Relaxed structures: R-3m Al4C3(0001) on F-43m BAs(111)A

4 cells of Al4C3(0001) on 4 of BAs(111)A, with [11-20] along [10-1]; the film is strained by +1.5% and +1.5% in the plane and −0.3% along its normal. The learned potential PET-MAD placed the film on the substrate, for up to three pairs of terminations. DFT then relaxed up to 6 Å on each side of the interface, with the rest of the substrate held and the rest of the film rigid, and the same atoms of each slab alone.

The interface (48 Al, 32 As, 32 B and 36 C atoms), relaxed in r2SCAN+rVV10:
148
Lattice="6.7606 0 0 3.3803 5.8548 0 0 0 60.48" pbc="T T F"
B 6.76 1.955 7.614
As 3.384 3.907 8.082
As 1.657 1.001 8.368
As 5.11 0.999 8.363
As 6.763 3.866 8.37
B 3.383 2.045 8.965
B 4.994 4.835 8.965
B 8.534 4.835 8.964
B 6.766 1.957 9.367
As 3.384 1.963 11.096
As 5.066 4.878 11.097
As 8.46 4.877 11.096
As 6.762 1.953 11.306
B 3.382 0.001 11.798
B 1.716 2.942 11.843
B 5.048 2.944 11.844
B 3.382 5.826 11.844
As 0 0 13.901
As 3.38 0 13.901
As 1.69 2.927 13.901
As 5.07 2.927 13.901
B 1.69 0.976 14.591
B 5.07 0.976 14.591
B 3.38 3.903 14.591
B 6.761 3.903 14.591
As 1.69 0.976 16.661
As 5.07 0.976 16.661
As 3.38 3.903 16.661
As 6.761 3.903 16.661
B 3.38 1.952 17.351
B 6.761 1.952 17.351
B 5.07 4.879 17.351
B 8.451 4.879 17.351
As 3.38 1.952 19.421
As 6.761 1.952 19.421
As 5.07 4.879 19.421
As 8.451 4.879 19.421
B 0 0 20.111
B 3.38 0 20.111
B 1.69 2.927 20.111
B 5.07 2.927 20.111
As 0 0 22.181
As 3.38 0 22.181
As 1.69 2.927 22.181
As 5.07 2.927 22.181
B 1.69 0.976 22.871
B 5.07 0.976 22.871
B 3.38 3.903 22.871
B 6.761 3.903 22.871
As 1.686 0.973 24.941
As 5.075 0.973 24.941
As 3.381 3.908 24.94
As 6.763 3.902 24.934
B 3.38 1.951 25.612
B 6.761 1.962 25.628
B 5.082 4.872 25.627
B 8.443 4.873 25.627
As 6.756 1.883 27.676
As 3.378 1.956 27.679
As 5.002 4.922 27.674
As 8.493 4.913 27.676
B 5.109 2.955 28.489
B 8.406 2.951 28.485
B 6.754 5.812 28.488
Al 6.766 1.822 30.084
Al 4.976 4.93 30.089
Al 8.56 4.932 30.089
Al 3.384 1.944 30.244
C 5.091 2.928 30.246
C 8.438 2.93 30.243
C 6.767 5.83 30.246
C 3.388 5.845 30.575
Al 5.149 2.963 32.207
Al 8.383 2.958 32.205
Al 6.762 5.768 32.207
Al 3.391 5.851 32.413
C 3.385 1.946 33.097
C 6.764 1.985 33.223
C 5.109 4.851 33.224
C 8.419 4.851 33.221
Al 1.713 0.98 34.188
Al 5.051 0.986 34.189
Al 3.387 3.867 34.189
Al 6.759 3.893 34.214
C 1.694 0.968 36.105
C 5.074 0.968 36.105
C 3.384 3.895 36.105
C 6.764 3.895 36.105
Al 3.384 1.944 36.436
Al 6.764 1.944 36.436
Al 5.074 4.871 36.436
Al 8.454 4.871 36.436
Al 1.693 0.968 38.25
Al 5.074 0.968 38.25
Al 3.384 3.895 38.25
Al 6.764 3.895 38.25
C 3.384 1.944 38.581
C 6.764 1.944 38.581
C 5.074 4.871 38.581
C 8.454 4.871 38.581
Al 3.384 1.944 40.495
Al 6.764 1.944 40.495
Al 5.074 4.871 40.495
Al 8.454 4.871 40.495
C 1.693 0.968 41.482
C 5.074 0.968 41.482
C 3.383 3.895 41.482
C 6.764 3.895 41.482
Al 1.693 2.92 42.47
Al 5.074 2.92 42.47
Al 3.384 5.847 42.47
Al 6.764 5.847 42.47
C 1.694 2.92 44.383
C 5.074 2.92 44.383
C 3.384 5.847 44.383
C 6.764 5.847 44.383
Al 1.693 0.968 44.714
Al 5.074 0.968 44.714
Al 3.384 3.895 44.714
Al 6.764 3.895 44.714
Al 1.693 2.92 46.528
Al 5.074 2.92 46.528
Al 3.384 5.847 46.528
Al 6.764 5.847 46.528
C 1.693 0.968 46.859
C 5.074 0.968 46.859
C 3.384 3.895 46.859
C 6.764 3.895 46.859
Al 1.694 0.972 48.768
Al 5.075 0.972 48.768
Al 3.384 3.9 48.768
Al 6.765 3.9 48.768
C 1.693 2.922 49.747
C 5.073 2.922 49.747
C 3.383 5.849 49.747
C 6.763 5.849 49.747
Al 3.385 1.947 50.743
Al 6.765 1.947 50.743
Al 5.075 4.874 50.743
Al 8.455 4.874 50.743
C 3.381 1.948 52.685
C 6.761 1.948 52.685
C 5.071 4.876 52.685
C 8.451 4.876 52.685
Al 1.691 2.923 52.901
Al 5.071 2.923 52.901
Al 3.381 5.851 52.901
Al 6.761 5.851 52.901

The strained slab of R-3m Al4C3(0001) alone (48 Al and 36 C atoms), relaxed in r2SCAN+rVV10:
84
Lattice="6.7606 0 0 3.3803 5.8548 0 0 0 36" pbc="T T F"
Al 3.383 1.942 6.585
Al 6.763 1.942 6.585
Al 5.073 4.87 6.585
Al 8.453 4.87 6.585
C 1.693 2.918 6.791
C 5.073 2.918 6.791
C 3.383 5.846 6.791
C 6.763 5.846 6.791
Al 1.693 2.918 8.729
Al 5.073 2.918 8.729
Al 3.383 5.846 8.729
Al 6.763 5.846 8.729
C 3.383 1.943 9.726
C 6.763 1.943 9.726
C 5.073 4.87 9.726
C 8.453 4.87 9.726
Al 1.693 0.967 10.713
Al 5.073 0.967 10.713
Al 3.383 3.895 10.713
Al 6.763 3.895 10.713
C 1.693 0.969 12.625
C 5.073 0.969 12.625
C 3.383 3.896 12.625
C 6.763 3.896 12.625
Al 3.383 1.944 12.955
Al 6.763 1.944 12.955
Al 5.073 4.872 12.955
Al 8.454 4.872 12.955
Al 1.693 0.968 14.77
Al 5.073 0.968 14.77
Al 3.383 3.896 14.77
Al 6.763 3.896 14.77
C 3.383 1.944 15.1
C 6.763 1.944 15.1
C 5.073 4.872 15.1
C 8.454 4.872 15.1
Al 3.383 1.944 17.014
Al 6.763 1.944 17.014
Al 5.073 4.872 17.014
Al 8.454 4.872 17.014
C 1.693 0.968 18.001
C 5.073 0.968 18.001
C 3.383 3.896 18.001
C 6.763 3.896 18.001
Al 1.693 2.92 18.989
Al 5.073 2.92 18.989
Al 3.383 5.848 18.989
Al 6.763 5.848 18.989
C 1.693 2.92 20.902
C 5.073 2.92 20.902
C 3.383 5.848 20.902
C 6.763 5.848 20.902
Al 1.693 0.968 21.233
Al 5.073 0.968 21.233
Al 3.383 3.896 21.233
Al 6.763 3.896 21.233
Al 1.693 2.92 23.047
Al 5.073 2.92 23.047
Al 3.383 5.848 23.047
Al 6.763 5.848 23.047
C 1.693 0.968 23.378
C 5.073 0.968 23.378
C 3.383 3.896 23.378
C 6.763 3.896 23.378
Al 1.694 0.973 25.287
Al 5.074 0.973 25.287
Al 3.384 3.9 25.287
Al 6.764 3.9 25.287
C 1.692 2.922 26.266
C 5.072 2.922 26.266
C 3.382 5.85 26.266
C 6.763 5.85 26.266
Al 3.384 1.947 27.262
Al 6.765 1.947 27.262
Al 5.074 4.875 27.262
Al 8.455 4.875 27.262
C 3.38 1.949 29.205
C 6.761 1.949 29.205
C 5.071 4.876 29.205
C 8.451 4.876 29.205
Al 1.69 2.924 29.42
Al 5.071 2.924 29.42
Al 3.38 5.851 29.42
Al 6.761 5.851 29.42

The interface (48 Al, 32 As, 32 B and 36 C atoms), relaxed in r2SCAN+rVV10:
148
Lattice="6.7606 0 0 3.3803 5.8548 0 0 0 60.48" pbc="T T F"
As 1.729 0.989 7.134
As 5.045 1.001 7.134
As 3.383 3.866 7.135
B 3.382 1.95 8.124
B 6.767 1.071 8.305
B 4.311 5.318 8.308
B 9.213 5.317 8.306
As 6.762 1.909 10.194
As 3.379 1.951 10.167
As 5.034 4.903 10.194
As 8.489 4.901 10.194
B 3.38 0.003 10.852
B 1.695 2.923 10.853
B 5.065 2.924 10.852
B 0 0 11.006
As 0 0 12.967
As 3.38 0 12.967
As 1.69 2.927 12.967
As 5.07 2.927 12.967
B 1.69 0.976 13.657
B 5.07 0.976 13.657
B 3.38 3.903 13.657
B 6.761 3.903 13.657
As 1.69 0.976 15.727
As 5.07 0.976 15.727
As 3.38 3.903 15.727
As 6.761 3.903 15.727
B 3.38 1.952 16.417
B 6.761 1.952 16.417
B 5.07 4.879 16.417
B 8.451 4.879 16.417
As 3.38 1.952 18.487
As 6.761 1.952 18.487
As 5.07 4.879 18.487
As 8.451 4.879 18.487
B 0 0 19.177
B 3.38 0 19.177
B 1.69 2.927 19.177
B 5.07 2.927 19.177
As 0 0 21.247
As 3.38 0 21.247
As 1.69 2.927 21.247
As 5.07 2.927 21.247
B 1.69 0.976 21.937
B 5.07 0.976 21.937
B 3.38 3.903 21.937
B 6.761 3.903 21.937
As 1.723 0.956 23.995
As 5.034 0.956 23.995
As 6.759 3.944 23.995
As 3.378 3.904 24.069
B 6.759 1.952 24.432
B 3.378 1.958 24.785
B 5.062 4.877 24.785
B 8.453 4.877 24.785
As 6.757 1.952 26.367
As 3.376 1.898 26.95
As 5.114 4.908 26.95
As 8.399 4.908 26.95
B 6.756 0.136 27.402
B 5.183 2.861 27.402
B 8.33 2.862 27.402
B 3.375 0.002 27.743
As 6.752 1.955 28.845
Al 3.368 0.005 30.029
Al 1.791 2.999 30.525
Al 4.943 2.999 30.524
Al 3.366 5.729 30.524
C 3.367 1.92 30.725
C 5.089 4.904 30.725
C 8.405 4.903 30.727
C 6.746 1.958 30.772
Al 3.366 1.887 32.643
Al 5.117 4.92 32.642
Al 8.376 4.92 32.643
Al 6.746 1.958 32.715
C 6.746 0.026 33.642
C 5.072 2.924 33.642
C 8.419 2.924 33.642
C 3.365 0.006 33.683
Al 1.672 0.984 34.65
Al 5.059 0.984 34.65
Al 3.365 3.91 34.616
Al 6.745 3.906 34.65
C 1.675 0.982 36.553
C 5.055 0.982 36.553
C 3.365 3.91 36.553
C 6.746 3.91 36.553
Al 3.365 0.007 36.884
Al 6.746 0.007 36.884
Al 5.056 2.934 36.884
Al 8.436 2.934 36.884
Al 1.675 0.982 38.698
Al 5.055 0.982 38.698
Al 3.365 3.91 38.698
Al 6.746 3.91 38.698
C 3.365 0.007 39.029
C 6.746 0.007 39.029
C 5.056 2.934 39.029
C 8.436 2.934 39.029
Al 3.365 0.007 40.942
Al 6.746 0.007 40.942
Al 5.056 2.934 40.942
Al 8.436 2.934 40.942
C 1.675 0.982 41.93
C 5.055 0.982 41.93
C 3.365 3.91 41.93
C 6.745 3.91 41.93
Al 3.365 1.958 42.917
Al 6.745 1.958 42.917
Al 5.055 4.886 42.917
Al 8.436 4.886 42.917
C 3.365 1.958 44.831
C 6.746 1.958 44.831
C 5.056 4.886 44.831
C 8.436 4.886 44.831
Al 1.675 0.982 45.162
Al 5.056 0.982 45.162
Al 3.365 3.91 45.162
Al 6.746 3.91 45.162
Al 3.365 1.958 46.976
Al 6.746 1.958 46.976
Al 5.055 4.886 46.976
Al 8.436 4.886 46.976
C 1.675 0.982 47.306
C 5.056 0.982 47.306
C 3.365 3.91 47.306
C 6.746 3.91 47.306
Al 1.676 0.978 49.216
Al 5.056 0.978 49.216
Al 3.366 3.905 49.216
Al 6.746 3.905 49.216
C 3.364 1.956 50.195
C 6.745 1.956 50.195
C 5.055 4.883 50.195
C 8.435 4.883 50.195
Al 3.366 0.004 51.191
Al 6.747 0.004 51.191
Al 5.057 2.931 51.191
Al 8.437 2.931 51.191
C 3.363 0.002 53.133
C 6.743 0.002 53.133
C 5.053 2.929 53.133
C 8.433 2.929 53.133
Al 3.363 1.954 53.349
Al 6.743 1.954 53.349
Al 5.053 4.882 53.349
Al 8.433 4.882 53.349
